Relaxed structures from a DFT study of these cases:
- an O vacancy with added H and F near the interface of amorphous Al2O3 on amorphous InGaZn4O7
- an O vacancy near the interface of amorphous Al2O3 on amorphous InGaZn4O7

They can include metastable forms and reference structures, such as a clean host or a free molecule. Learned potentials proposed many of the starting structures, and made any amorphous part.

A periodic cell (Al52FGa11HIn11O154Zn44, charge +2), relaxed in r2SCAN:
274
Lattice="11 0 0 0 11 0 0 0 25.5228" pbc="T T T"
Al 3.627 1.363 0.044
Zn 3.555 4.38 0.052
Zn 0.559 1.331 0.201
O 5.506 3.877 0.175
O 8.579 7.766 0.188
Al 10.688 4.572 0.351
Zn 2.263 6.971 0.382
Zn 10.532 7.905 0.441
Zn 5.104 8.648 0.401
Ga 6.652 0.506 0.52
O 7.016 9.738 0.592
In 7.582 5.83 0.676
O 3.22 8.849 0.792
Zn 8.627 2.31 1.417
O 2.995 5.593 1.44
O 6.029 7.205 1.44
O 3.946 1.885 1.706
O 10.428 1.553 1.831
O 6.883 1.365 2.13
O 7.766 3.986 2.058
O 10.853 4.458 2.145
O 0.886 7.596 2.09
In 7.756 8.458 2.133
In 5.716 3.189 2.261
Zn 4.476 6.51 2.363
Zn 1.355 5.686 2.57
O 8.709 6.602 2.582
Zn 2.372 8.895 2.615
Zn 10.698 10.892 2.783
Ga 3.058 0.946 3.043
O 9.548 9.353 2.983
O 1.67 10.676 3.037
Zn 0.334 2.761 3.17
O 4.881 4.867 3.305
Zn 10.481 7.653 3.499
In 8.951 4.799 3.632
O 3.813 7.905 3.595
O 6.966 9.586 3.671
O 2.154 2.403 3.831
O 4.403 10.972 3.824
Zn 6.32 0.61 3.851
O 5.48 2.499 4.383
O 1.958 5.436 4.441
Zn 5.268 8.951 4.428
In 3.455 3.821 4.615
Ga 8.661 10.003 4.629
O 10.204 3.349 4.718
O 10.3 0.161 4.806
Zn 5.747 5.734 4.814
O 0.951 8.386 4.819
O 9.957 6.307 5.037
Zn 2.619 7.279 5.017
Zn 1.085 10.341 5.098
O 7.564 4.98 5.263
O 7.68 0.434 5.372
O 6.365 7.368 5.537
Zn 4.305 0.51 5.701
In 0.385 4.809 5.734
Zn 9.423 1.548 5.925
Ga 8.139 6.837 5.88
O 8.921 8.639 5.859
O 4.633 4.65 6.074
O 2.446 0.223 6.185
In 6.451 3.222 6.167
O 5.081 9.746 6.207
In 10.8 7.985 6.55
O 1.795 3.54 6.704
O 3.289 7.721 6.764
Zn 1.454 1.622 6.928
Zn 6.654 10.771 6.911
O 5.397 1.448 7.052
O 8.203 2.452 7.163
Zn 5.354 8.105 7.191
O 0.567 6.173 7.399
Zn 2.821 9.571 7.405
O 0.798 9.468 7.538
O 10.71 1.428 7.659
O 8.636 6.782 7.712
Zn 4.642 5.071 7.949
Zn 2.403 6.71 8.089
O 6.208 4.005 8.209
O 6.793 9.595 8.438
Zn 9.692 2.831 8.546
O 5.528 6.731 8.521
Zn 4.198 1.216 8.555
Ga 1.919 3.773 8.554
Zn 0.077 10.799 8.71
Zn 6.977 2.315 8.765
Zn 7.238 5.608 8.791
Zn 10.14 5.678 8.778
O 3.843 10.323 8.919
O 2.531 2.098 9.028
O 3.075 5.091 9.121
In 8.37 8.425 9.115
O 8.727 4.442 9.312
O 0.328 4.045 9.398
O 2.31 7.833 9.626
O 9.512 10.081 9.727
O 5.654 1.422 9.924
O 10.216 7.191 10.05
Zn 5.673 10.216 10.002
O 8.562 2.031 10.125
O 7.475 7.059 10.441
Zn 5.502 7.267 10.366
O 1.114 10.852 10.437
Ga 0.916 7.289 10.585
In 2.859 9.598 10.663
Ga 8.519 0.313 10.757
Ga 8.404 3.722 11.04
In 2.132 1.653 11.073
Zn 3.465 5.115 11.137
O 4.736 8.82 11.218
O 7.074 10.428 11.342
Ga 5.41 2.462 11.391
O 6.609 3.879 11.405
Zn 0.338 4.399 11.358
Zn 10.708 9.83 11.495
O 3.729 3.236 11.675
O 3.502 0.285 11.839
O 9.557 4.979 11.831
O 1.613 5.881 11.775
Zn 8.897 6.915 11.779
O 4.881 6.152 11.945
O 1.117 8.468 12.036
O 0.63 2.646 12.111
O 9.648 0.312 12.222
O 9.296 8.664 12.628
Zn 6.41 5.324 12.752
Ga 10.148 1.854 13.019
Zn 4.785 7.885 12.964
Zn 7.622 9.646 12.988
O 8.553 2.826 13.066
Al 1.596 7.074 13.148
O 5.638 1.637 13.165
Al 4.088 0.581 13.448
O 7.964 6.191 13.636
Zn 9.36 4.859 13.816
O 3.045 7.712 13.821
Zn 4.299 3.287 13.907
O 3.089 1.789 14.149
O 6.335 8.369 14.113
Zn 10.532 8.838 14.052
Ga 7.094 2.442 14.156
Zn 1.428 2.76 14.226
O 6.128 4.1 14.332
O 0.295 7.012 14.299
F 2.792 4.519 14.415
O 4.199 10.089 14.433
O 0.068 1.342 14.453
O 10.893 4.057 14.461
O 7.196 10.696 14.618
O 1.189 9.752 14.789
Al 7.555 7.327 14.963
Al 2.81 9.017 14.976
Al 5.779 9.825 15.299
Al 0.36 0.113 15.586
O 9.093 7.986 15.719
O 7.836 1.949 15.8
O 9.711 10.478 15.919
Al 8.116 0.238 15.99
Al 10.82 6.866 15.984
Al 5.867 4.811 16.05
O 4.269 5.71 16.068
O 4.621 3.232 16.176
Al 10.974 4.134 16.209
O 1.644 3.198 16.279
Al 3.104 4.294 16.276
O 6.794 6.426 16.251
O 9.705 5.562 16.367
O 5.366 0.199 16.595
O 1.142 5.679 16.558
O 3.072 8.351 16.574
O 6.355 8.926 16.719
O 7.298 4.184 16.993
Al 9.688 9.089 17.022
O 0.872 0.554 17.123
O 0.251 8.25 17.077
Al 4.887 1.8 17.186
O 9.99 3.106 17.224
Al 8.032 2.636 17.514
Al 8.413 5.415 17.543
H 1.26 5.765 17.523
Al 3.601 6.508 17.526
Al 1.632 1.998 17.585
O 7.781 10.97 17.723
Al 6.422 7.526 17.852
Al 1.854 8.646 17.861
O 3.31 1.532 17.967
O 3.105 4.745 18.015
Al 6.113 10.284 18.024
O 6.233 2.337 18.249
O 5.061 6.587 18.509
O 7.777 6.676 18.604
O 2.383 7.17 18.623
O 9.485 9.46 18.72
O 2.245 10.033 18.836
O 8.89 1.918 18.976
O 1.145 2.97 18.968
Al 10.245 3.154 19.076
O 9.121 4.609 19.069
O 5.988 8.855 19.109
Al 8.983 0.177 19.262
Al 3.359 0.332 19.275
O 5.124 0.171 19.358
Al 2.55 4.178 19.602
Al 5.797 3.103 19.756
O 3.998 3.102 20.141
O 6.48 4.71 20.077
O 1.122 5.328 20.056
O 0.744 8.431 20.117
Al 10.013 8.507 20.092
Al 8.193 5.651 20.184
Al 5.213 5.93 20.152
O 10.693 0.285 20.278
Al 2.019 6.979 20.361
Al 1.191 10.165 20.438
O 9.382 6.984 20.496
Al 5.051 8.649 20.603
O 7.789 10.857 20.564
O 3.571 5.58 20.654
O 2.468 0.419 20.799
Al 6.137 0.357 20.918
O 10.506 3.083 20.927
O 3.317 8.33 20.979
O 5.973 2.09 21.188
O 5.874 7.171 21.223
Al 0.536 4.42 21.429
Al 10.746 1.483 21.664
O 9.529 9.198 21.656
O 5.31 9.988 21.681
Al 4.332 2.622 21.877
O 2.156 3.807 22.011
O 8.359 5.568 22.046
O 1.824 6.656 22.153
Al 9.038 7.308 22.221
Al 8.435 10.509 22.242
O 0.972 10.059 22.367
O 9.247 1.162 22.532
Al 3.28 5.342 22.533
Al 2.364 0.325 22.591
O 3.989 1.142 22.774
O 4.717 4.097 22.826
Al 2.975 8.081 22.768
O 1.082 1.633 22.913
O 6.852 0.328 22.993
O 10.769 4.84 22.978
O 7.642 7.95 23.033
Al 5.981 7.232 23.122
O 4.212 6.835 23.17
O 10.443 7.511 23.304
O 7.546 3.393 23.411
Al 8.943 4.595 23.36
Al 10.635 9.325 23.4
Al 5.078 10.56 23.411
O 3.267 9.85 23.5
Al 7.904 1.677 23.56
Al 0.819 6.365 23.683
Al 1.644 3.268 23.76
O 8.984 9.969 23.908
Al 6.039 4.228 24.024
O 2.273 5.088 24.092
O 5.759 8.876 24.114
O 6.537 5.889 24.237
O 1.944 7.869 24.247
Al 7.722 8.906 24.573
O 3.03 2.737 24.733
Al 2.133 9.578 25.028
O 5.057 0.421 25.097
O 0.399 3.157 25.099
O 9.077 4.736 25.141
O 0.311 9.553 25.111
O 8.021 1.482 25.283
O 0.351 6.142 25.447
O 2.186 0.331 25.511

A periodic cell (Al52FGa11HIn11O154Zn44), relaxed in r2SCAN:
274
Lattice="11 0 0 0 11 0 0 0 25.5228" pbc="T T T"
Al 3.604 1.35 0.017
Zn 3.514 4.356 0.067
Zn 0.539 1.325 0.231
O 5.468 3.861 0.172
O 8.556 7.749 0.172
Al 10.668 4.551 0.345
Zn 5.074 8.635 0.421
Ga 6.623 0.492 0.526
Zn 2.203 6.999 0.451
Zn 10.494 7.88 0.497
O 6.997 9.724 0.59
In 7.555 5.802 0.707
O 3.192 8.864 0.8
Zn 8.598 2.298 1.44
O 2.972 5.581 1.432
O 5.993 7.194 1.43
O 3.907 1.874 1.673
O 10.397 1.532 1.816
O 6.846 1.363 2.122
O 7.713 3.962 2.061
O 10.841 4.437 2.125
O 0.877 7.581 2.077
In 7.737 8.435 2.145
In 5.659 3.175 2.291
Zn 4.453 6.487 2.387
O 8.657 6.56 2.528
Zn 1.336 5.65 2.597
Zn 2.362 8.893 2.667
Zn 10.715 10.878 2.798
O 9.546 9.329 2.964
O 1.67 10.68 2.994
Ga 3.048 0.947 3.053
Zn 0.317 2.748 3.173
O 4.86 4.852 3.334
Zn 10.513 7.672 3.535
In 8.922 4.792 3.631
O 3.808 7.895 3.607
O 6.968 9.577 3.677
Zn 6.347 0.578 3.833
O 2.143 2.414 3.809
O 4.423 10.947 3.759
O 5.405 2.449 4.439
Zn 5.227 9 4.437
O 1.931 5.464 4.454
Ga 8.679 10.013 4.624
O 10.17 3.338 4.699
In 3.401 3.842 4.699
O 10.311 0.158 4.785
Zn 5.738 5.785 4.817
O 0.979 8.407 4.8
O 9.929 6.342 5
Zn 2.625 7.272 5.065
Zn 1.087 10.363 5.199
O 7.692 0.45 5.349
O 7.55 5.014 5.263
O 6.379 7.418 5.545
Zn 4.403 0.685 5.617
Zn 9.44 1.619 5.848
In 0.34 4.834 5.76
Ga 8.157 6.878 5.885
O 8.94 8.679 5.878
O 2.547 0.339 6.1
O 4.674 4.688 6.087
In 6.464 3.28 6.166
O 5.035 9.824 6.215
O 1.892 3.615 6.645
In 10.827 8.044 6.565
Zn 1.508 1.706 6.837
O 3.34 7.748 6.787
Zn 6.675 10.789 6.903
O 5.49 1.481 7.099
O 8.221 2.492 7.131
Zn 5.412 8.152 7.199
Zn 3.001 9.678 7.285
O 0.595 6.246 7.406
O 0.902 9.603 7.375
O 10.755 1.523 7.546
O 8.663 6.82 7.722
Zn 4.673 5.133 7.95
Zn 2.386 6.844 8.151
O 6.226 4.032 8.252
O 6.794 9.579 8.415
Zn 4.234 1.238 8.543
Zn 9.721 2.908 8.452
Ga 1.972 3.848 8.503
O 5.573 6.773 8.541
Zn 0.113 10.886 8.566
Zn 6.974 2.293 8.702
Zn 7.272 5.647 8.754
Zn 10.228 5.765 8.814
O 3.88 10.356 8.933
O 2.635 2.204 9.005
O 3.102 5.168 9.11
In 8.393 8.443 9.137
O 8.792 4.512 9.261
O 0.384 4.053 9.383
O 9.539 10.154 9.628
O 2.315 7.827 9.759
O 5.704 1.396 9.943
Zn 5.689 10.208 9.996
O 8.588 2.071 10.081
O 10.3 7.194 10.172
O 1.148 0.015 10.259
Zn 5.546 7.314 10.383
O 7.513 7.066 10.476
Ga 8.496 0.344 10.677
In 2.841 9.666 10.66
Ga 8.431 3.777 10.933
Ga 0.972 7.35 10.853
In 2.134 1.74 10.999
Zn 3.516 5.181 11.043
O 4.734 8.86 11.228
Zn 0.36 4.401 11.32
Zn 10.761 10.004 11.297
O 7.143 10.351 11.309
Ga 5.467 2.453 11.385
O 6.676 3.857 11.451
O 3.805 3.299 11.679
Zn 8.953 6.914 11.804
O 3.408 0.349 11.907
O 9.574 4.927 11.852
O 1.636 5.865 11.877
O 4.915 6.152 11.96
O 1.131 8.809 11.982
O 0.633 2.65 12.146
O 9.605 0.31 12.175
Zn 6.462 5.332 12.746
O 9.35 8.59 12.742
Zn 4.798 7.908 12.936
Ga 10.136 1.823 13
Zn 7.774 9.675 13.001
O 5.646 1.605 13.158
O 8.575 2.814 13.234
Al 4.067 0.637 13.487
Al 1.908 6.324 13.601
Zn 4.25 3.444 13.695
O 7.985 6.123 13.688
Zn 0.015 8.715 13.652
Zn 9.356 4.73 13.827
O 3.061 7.621 13.817
F 2.66 4.808 14.065
O 6.349 8.357 14.114
O 3.168 1.938 14.216
Ga 7.048 2.406 14.194
Zn 1.414 2.709 14.23
O 6.047 4.074 14.337
O 0.074 1.29 14.431
O 0.449 6.917 14.378
O 4.193 10.091 14.43
O 0.002 4.096 14.49
O 7.203 10.698 14.623
O 1.262 9.743 14.81
Al 2.837 8.952 14.94
Al 7.554 7.294 14.966
Al 5.795 9.787 15.261
Al 0.335 0.05 15.569
O 9.036 7.91 15.843
O 7.783 1.925 15.869
Al 8.097 0.219 16.021
Al 10.735 6.892 15.989
O 9.689 10.487 15.973
Al 5.846 4.762 16.05
O 4.14 5.559 16.073
Al 0.02 4.175 16.237
O 6.67 6.402 16.209
O 1.723 3.21 16.304
O 4.731 3.171 16.331
O 9.666 5.516 16.322
O 5.36 0.149 16.613
Al 3.238 4.088 16.569
O 3.074 8.269 16.556
O 1.058 5.704 16.7
O 6.337 8.894 16.71
O 7.292 4.171 17.009
Al 9.664 9.08 17.025
O 0.894 0.535 17.082
O 0.241 8.271 17.076
O 10.074 3.108 17.242
Al 4.933 1.712 17.283
Al 7.997 2.618 17.547
Al 8.431 5.376 17.549
Al 3.522 6.474 17.514
Al 1.607 1.971 17.604
H 1.137 5.8 17.667
Al 6.38 7.47 17.807
Al 1.847 8.636 17.827
O 7.752 10.921 17.753
O 3.304 1.517 17.996
Al 6.098 10.217 18.021
O 3.111 4.711 18.177
O 6.274 2.291 18.332
O 5.014 6.542 18.47
O 7.739 6.633 18.576
O 2.353 7.173 18.636
O 9.482 9.445 18.731
O 2.224 10.008 18.832
O 8.915 1.885 18.948
O 1.151 2.918 19.017
Al 10.255 3.132 19.078
O 9.103 4.58 19.078
O 5.943 8.8 19.099
Al 8.968 0.147 19.258
Al 3.338 0.298 19.292
O 5.111 0.145 19.355
Al 5.797 3.083 19.805
Al 2.525 4.131 19.755
O 6.454 4.698 20.082
O 1.069 5.334 20.056
Al 5.175 5.911 20.126
Al 9.994 8.493 20.098
O 4.007 3.052 20.2
Al 8.158 5.637 20.178
O 0.72 8.414 20.157
O 10.684 0.271 20.285
Al 1.982 6.976 20.369
O 9.34 6.975 20.48
Al 1.169 10.142 20.46
Al 5.027 8.617 20.606
O 7.781 10.839 20.566
O 3.553 5.558 20.679
O 2.463 0.367 20.82
Al 6.132 0.325 20.923
O 10.463 3.077 20.928
O 3.298 8.307 20.984
O 5.997 2.058 21.222
O 5.849 7.138 21.21
Al 0.461 4.439 21.429
Al 10.724 1.477 21.663
O 9.504 9.18 21.654
O 5.302 9.957 21.676
Al 4.368 2.575 21.919
O 2.103 3.819 21.94
O 8.335 5.555 22.035
O 1.804 6.647 22.157
Al 9.015 7.298 22.215
Al 8.424 10.49 22.25
O 0.941 10.052 22.392
O 9.229 1.147 22.534
Al 3.259 5.326 22.537
Al 2.342 0.301 22.619
O 3.984 1.098 22.778
O 4.697 4.072 22.832
Al 2.96 8.053 22.78
O 1.075 1.637 22.876
O 6.84 0.295 22.992
O 10.722 4.837 22.981
O 7.617 7.945 23.019
Al 5.966 7.207 23.124
O 4.199 6.807 23.17
O 10.427 7.493 23.286
O 7.514 3.374 23.404
Al 8.896 4.594 23.373
Al 10.616 9.299 23.428
Al 5.064 10.516 23.417
O 3.256 9.809 23.488
Al 7.881 1.659 23.566
Al 1.62 3.254 23.738
Al 0.802 6.353 23.696
O 8.968 9.949 23.912
Al 6.012 4.212 24.041
O 2.236 5.051 24.06
O 5.736 8.846 24.118
O 6.539 5.865 24.22
O 1.935 7.838 24.258
Al 7.7 8.888 24.581
O 3.026 2.726 24.686
Al 2.109 9.555 25.03
O 5.034 0.395 25.086
O 0.385 3.142 25.076
O 9.049 4.71 25.143
O 0.291 9.511 25.124
O 7.99 1.468 25.283
O 2.153 0.333 25.396
O 0.321 6.125 25.439

A periodic cell (Al52FGa11HIn11O154Zn44, charge +2), relaxed in r2SCAN:
274
Lattice="11 0 0 0 11 0 0 0 25.5228" pbc="T T T"
Al 3.6 1.366 0.046
Zn 3.524 4.376 0.064
Zn 0.537 1.343 0.213
O 5.48 3.886 0.199
O 8.557 7.778 0.189
Al 10.662 4.584 0.352
Zn 2.24 6.974 0.389
Zn 5.082 8.661 0.408
Ga 6.634 0.517 0.518
Zn 10.507 7.917 0.464
O 6.994 9.748 0.593
In 7.564 5.844 0.691
O 3.197 8.854 0.799
Zn 8.612 2.325 1.429
O 2.979 5.6 1.449
O 6.012 7.217 1.446
O 3.917 1.902 1.706
O 10.415 1.569 1.846
O 6.861 1.383 2.129
O 7.746 3.995 2.08
O 10.836 4.473 2.148
O 0.871 7.609 2.09
In 7.742 8.475 2.135
In 5.689 3.198 2.278
Zn 4.46 6.519 2.371
Zn 1.337 5.703 2.576
O 8.697 6.619 2.582
Zn 2.359 8.903 2.633
Zn 10.714 10.906 2.799
O 9.541 9.375 2.977
Ga 3.05 0.96 3.057
O 1.672 10.688 3.051
Zn 0.334 2.782 3.172
O 4.88 4.883 3.323
Zn 10.478 7.682 3.51
In 8.945 4.824 3.637
O 3.807 7.915 3.609
O 6.96 9.591 3.685
Zn 6.335 0.602 3.834
O 2.151 2.425 3.843
O 4.415 10.977 3.8
O 5.437 2.494 4.416
O 1.952 5.467 4.439
Zn 5.239 8.993 4.436
In 3.439 3.857 4.642
Ga 8.67 10.025 4.624
O 10.206 3.377 4.723
O 10.31 0.176 4.807
Zn 5.749 5.782 4.817
O 0.956 8.395 4.813
O 9.951 6.332 5.041
Zn 2.624 7.296 5.048
Zn 1.086 10.35 5.165
O 7.563 5.016 5.271
O 7.684 0.455 5.362
O 6.377 7.405 5.563
Zn 4.369 0.62 5.659
In 0.38 4.853 5.736
Zn 9.437 1.598 5.886
Ga 8.151 6.875 5.903
O 8.937 8.668 5.853
O 2.509 0.303 6.145
O 4.654 4.683 6.079
In 6.461 3.27 6.163
O 5.04 9.794 6.221
In 10.806 8.014 6.56
O 1.839 3.61 6.667
O 3.315 7.733 6.789
Zn 1.496 1.696 6.852
Zn 6.668 10.779 6.903
O 5.462 1.475 7.075
O 8.222 2.494 7.136
Zn 5.4 8.149 7.214
Zn 2.938 9.638 7.33
O 0.585 6.213 7.403
O 0.863 9.546 7.422
O 10.75 1.515 7.577
O 8.69 6.845 7.735
Zn 4.678 5.137 7.942
O 6.234 4.04 8.223
Zn 2.377 6.818 8.152
O 6.8 9.578 8.416
Zn 9.72 2.884 8.496
Ga 1.967 3.833 8.517
O 5.581 6.767 8.54
Zn 4.239 1.218 8.551
Zn 0.119 10.871 8.592
Zn 6.985 2.322 8.72
Zn 7.283 5.642 8.781
Zn 10.222 5.753 8.843
O 3.873 10.337 8.926
O 2.629 2.185 8.994
O 3.107 5.15 9.101
In 8.385 8.451 9.177
O 8.791 4.49 9.276
O 0.381 4.057 9.387
O 9.539 10.152 9.629
O 2.312 7.81 9.748
O 5.717 1.397 9.927
Zn 5.683 10.198 10.004
O 8.583 2.062 10.09
O 10.303 7.204 10.159
O 1.157 0.005 10.273
Zn 5.547 7.3 10.387
O 7.52 7.042 10.47
Ga 8.497 0.336 10.689
In 2.843 9.64 10.665
Ga 0.971 7.349 10.854
In 2.172 1.718 11.01
Ga 8.444 3.76 10.977
Zn 3.517 5.17 11.056
O 4.739 8.841 11.225
Zn 0.376 4.388 11.341
Zn 10.759 9.997 11.324
O 7.16 10.301 11.288
Ga 5.47 2.457 11.373
O 6.671 3.87 11.419
O 3.803 3.283 11.652
O 3.486 0.332 11.844
O 9.596 4.936 11.845
Zn 8.96 6.905 11.816
O 1.639 5.858 11.856
O 4.922 6.146 11.948
O 1.145 8.803 11.977
O 0.653 2.628 12.105
O 9.608 0.317 12.175
Zn 6.47 5.334 12.741
O 9.373 8.603 12.704
Zn 4.792 7.898 12.949
Ga 10.167 1.825 12.992
Zn 7.776 9.653 13.005
O 5.687 1.601 13.121
O 8.6 2.828 13.17
Al 4.122 0.594 13.442
Al 1.909 6.301 13.598
Zn 4.27 3.411 13.739
O 8.012 6.121 13.666
Zn 0.023 8.698 13.661
Zn 9.408 4.752 13.84
O 3.051 7.608 13.813
F 2.735 4.813 13.998
O 3.196 1.879 14.142
O 6.36 8.321 14.125
Ga 7.079 2.42 14.155
Zn 1.462 2.662 14.254
O 6.083 4.077 14.313
O 0.084 1.278 14.423
O 0.065 4.088 14.443
O 0.431 6.886 14.354
O 4.217 10.05 14.385
O 7.193 10.682 14.607
O 1.262 9.728 14.8
Al 2.84 8.944 14.938
Al 7.578 7.27 14.968
Al 5.8 9.76 15.267
Al 0.348 0.041 15.575
O 7.804 1.933 15.823
O 9.075 7.864 15.831
Al 8.111 0.22 15.981
Al 5.89 4.734 16.048
Al 10.735 6.871 15.986
O 9.683 10.466 15.96
O 4.21 5.55 16.097
O 1.855 3.253 16.208
Al 0.171 4.21 16.193
O 6.763 6.346 16.228
O 4.773 3.128 16.261
O 9.709 5.422 16.309
O 5.298 0.109 16.593
Al 3.327 4.074 16.608
O 3.095 8.278 16.557
O 1.115 5.76 16.668
O 6.422 8.901 16.718
Al 9.682 9.061 17.012
O 0.919 0.54 17.068
O 7.289 4.082 17.052
O 0.248 8.259 17.076
Al 4.791 1.664 17.24
O 10.656 3.026 17.33
Al 8.422 5.336 17.516
Al 3.544 6.483 17.525
Al 1.384 2.11 17.581
Al 7.696 2.423 17.594
H 1.177 5.847 17.638
O 7.683 0.098 17.731
Al 6.422 7.487 17.842
Al 1.855 8.646 17.828
O 3.198 1.579 17.956
Al 6.073 10.239 18.017
O 3.148 4.726 18.194
O 6.088 2.262 18.358
O 5.032 6.585 18.485
O 7.767 6.609 18.564
O 2.359 7.182 18.639
O 9.409 9.486 18.692
O 8.924 1.964 18.83
O 2.189 10.023 18.834
O 9.17 4.601 19.025
Al 10.306 3.177 19.093
O 5.984 8.831 19.11
Al 8.973 0.217 19.246
O 1.25 2.896 19.189
O 5.026 0.132 19.33
Al 3.245 0.376 19.253
Al 5.727 3.114 19.837
Al 2.528 4.131 19.766
O 6.454 4.704 20.068
O 1.074 5.35 20.077
Al 8.201 5.626 20.149
Al 5.181 5.934 20.141
O 0.681 8.436 20.14
Al 9.952 8.528 20.068
O 3.975 3.063 20.246
O 10.645 0.31 20.262
Al 1.962 6.995 20.371
Al 1.144 10.16 20.442
O 9.335 6.996 20.466
O 7.758 10.929 20.538
Al 5.012 8.65 20.599
O 3.563 5.568 20.701
O 2.424 0.396 20.815
Al 6.079 0.348 20.861
O 10.424 3.104 20.953
O 3.282 8.333 20.987
O 5.967 2.066 21.231
O 5.835 7.173 21.221
Al 0.467 4.444 21.443
O 9.45 9.208 21.625
Al 10.719 1.498 21.67
O 5.303 9.988 21.675
Al 4.344 2.591 21.954
O 2.098 3.843 22.003
O 8.347 5.558 22.017
O 1.799 6.669 22.167
Al 9.002 7.319 22.197
Al 8.393 10.53 22.234
O 0.908 10.081 22.373
O 9.22 1.168 22.536
Al 2.324 0.317 22.601
Al 3.254 5.35 22.553
O 3.96 1.113 22.803
Al 2.95 8.078 22.779
O 1.059 1.65 22.91
O 4.69 4.085 22.869
O 6.835 0.316 23.033
O 10.729 4.857 23.001
O 7.614 7.936 23.039
Al 5.954 7.23 23.125
O 4.188 6.837 23.192
O 10.411 7.526 23.28
O 7.516 3.396 23.424
Al 8.901 4.611 23.368
Al 10.599 9.332 23.416
Al 5.062 10.557 23.415
O 3.232 9.841 23.5
Al 7.882 1.679 23.572
Al 0.782 6.381 23.688
Al 1.612 3.281 23.761
O 8.956 9.97 23.899
Al 6.018 4.231 24.054
O 2.243 5.091 24.103
O 5.734 8.877 24.116
O 6.526 5.888 24.241
O 1.911 7.872 24.257
Al 7.696 8.91 24.57
O 3.005 2.739 24.726
Al 2.106 9.578 25.038
O 5.031 0.42 25.109
O 0.374 3.166 25.106
O 0.282 9.557 25.12
O 9.045 4.74 25.152
O 8.01 1.493 25.296
O 2.158 0.336 25.505
O 0.316 6.157 25.45
